Relaxed structures: RaAs3

In RaAs3, one Ra atom in 8 was replaced by Rb or La. All runs used one cell of 32 atoms, in which the atoms and the lattice relaxed.

Rb substituting for Ra in RaAs3 (C2/m), 1 in 8, relaxed in r2SCAN:
32
Lattice="-2.4804 7.8471 5.79 -2.4804 -7.8471 5.79 10.4903 0 -0.0541" pbc="T T T"
As 4.648 0 1.059
Rb 0.841 0 2.004
Ra 1.902 -3.826 3.748
Ra 7.189 0 3.734
Ra 1.902 3.826 3.748
As -0.545 -5.937 4.734
As 4.647 -5.776 4.725
As -1.907 -3.908 4.697
As 3.353 0 4.663
As -1.907 3.908 4.697
As 4.647 5.776 4.725
As -0.545 5.937 4.734
As 4.701 -2.041 4.774
As -0.588 -1.852 4.815
As -0.588 1.852 4.815
As 4.701 2.041 4.774
As 6.073 -5.994 6.721
As 0.868 -5.783 6.727
As 0.868 5.783 6.727
As 6.073 5.994 6.721
As 0.86 -2.058 6.793
As 6.115 -1.875 6.778
As 6.115 1.875 6.778
As 0.86 2.058 6.793
As 7.414 -3.954 6.857
As 2.205 0 6.893
As 7.414 3.954 6.857
Ra 3.615 -3.928 7.738
Ra 3.615 3.928 7.738
Ra -1.619 0 7.793
Ra 4.69 0 9.626
As 0.856 0 10.427

Rb substituting for Ra in RaAs3 (C2/m), 1 in 8, relaxed in PBEsol:
32
Lattice="-2.4565 7.7024 5.6489 -2.4565 -7.7024 5.6489 10.3935 0 -0.0508" pbc="T T T"
As 4.637 0 1.074
Rb 0.855 0 1.934
Ra 1.871 -3.768 3.673
Ra 7.099 0 3.665
Ra 1.871 3.768 3.673
As -1.917 -3.836 4.54
As 3.295 0 4.51
As -1.917 3.836 4.54
As -0.547 -5.866 4.595
As 4.609 -5.633 4.591
As 4.653 -2.042 4.636
As 4.653 2.042 4.636
As 4.609 5.633 4.591
As -0.547 5.866 4.595
As -0.582 -1.783 4.672
As -0.582 1.783 4.672
As 6.021 -5.919 6.587
As 0.868 -5.639 6.582
As 0.855 -2.056 6.649
As 6.059 -1.798 6.638
As 6.059 1.798 6.638
As 0.855 2.056 6.649
As 0.868 5.639 6.582
As 6.021 5.919 6.587
As 7.369 -3.876 6.739
As 7.369 3.876 6.739
As 2.21 0 6.773
Ra 3.599 -3.855 7.539
Ra 3.599 3.855 7.539
Ra -1.586 0 7.588
Ra 4.63 0 9.392
As 0.835 0 10.133

La substituting for Ra in RaAs3 (C2/m), 1 in 8, relaxed in r2SCAN:
32
Lattice="-2.437 7.8983 5.6493 -2.437 -7.8983 5.6493 10.3629 0 -0.0278" pbc="T T T"
As 4.589 0 1.181
La 0.898 0 1.82
Ra 1.861 -4.05 3.738
Ra 7.059 0 3.707
Ra 1.861 4.05 3.738
As 3.241 0 4.428
As -1.806 -3.952 4.494
As -0.496 -1.797 4.51
As -0.496 1.797 4.51
As -1.806 3.952 4.494
As 4.563 -2.074 4.566
As 4.563 2.074 4.566
As -0.615 -6.14 4.744
As -0.615 6.14 4.744
As 4.67 -5.849 4.757
As 4.67 5.849 4.757
As 0.86 -2.046 6.567
As 6.005 -1.849 6.563
As 6.005 1.849 6.563
As 0.86 2.046 6.567
As 6.192 -6.052 6.729
As 7.39 -3.878 6.687
As 2.182 0 6.681
As 7.39 3.878 6.687
As 6.192 6.052 6.729
As 0.725 -5.912 6.787
As 0.725 5.912 6.787
Ra -1.594 0 7.546
Ra 3.617 -3.971 7.567
Ra 3.617 3.971 7.567
Ra 4.624 0 9.294
As 0.893 0 10.26
